Relaxed point defects in TiCoAs (P-62m)

Each is one defect in a periodic cell, named by the atoms that it adds and removes. Nearby atoms may have rearranged, and its site needn't be the most stable one. Unless it was free, the lattice is the bulk crystal's, which may come from another functional.

One interstitial H atom (As12Co12HTi12, net moment 0.4 μB), relaxed in r2SCAN with the lattice free:
37
Lattice="-6.2025 -10.6375 0 0 10.6375 -3.6841 0 -21.2749 0" pbc="T T T"
As -6.196 -17.736 -3.673
Co -3.872 -14.65 -3.65
As -6.196 -14.191 -3.663
As -3.087 -12.438 -3.668
As -3.087 -8.851 -3.668
As -6.196 -7.099 -3.663
Co -3.872 -6.639 -3.65
Co -1.576 -5.326 -3.668
As -6.196 -3.553 -3.673
As -3.087 -1.801 -3.669
As -3.087 1.786 -3.669
Co -1.576 5.312 -3.668
Co -0.763 -11.964 -3.637
Co -4.675 -10.645 -3.579
Co -0.763 -9.325 -3.637
Ti -4.91 -23.518 -1.826
As -6.112 -21.282 -1.826
Ti -4.91 -19.046 -1.826
Ti -1.791 -18.169 -1.826
Ti -5.682 -15.964 -1.826
As -3.115 -15.99 -1.826
Ti -1.816 -13.769 -1.826
Ti -4.927 -12.781 -1.826
H -4.334 -10.645 -1.826
Ti -2.49 -10.645 -1.826
Ti -4.927 -8.508 -1.826
Ti -1.816 -7.52 -1.826
Ti -5.682 -5.325 -1.826
As -3.115 -5.3 -1.826
Ti -1.791 -3.121 -1.826
Ti -2.738 -0.007 -1.826
As -0.277 -0.007 -1.826
Co -4.675 -10.645 -0.073
Co -3.872 -14.65 -0.002
Co -0.763 -11.964 -0.015
Co -0.763 -9.325 -0.015
Co -3.872 -6.639 -0.002
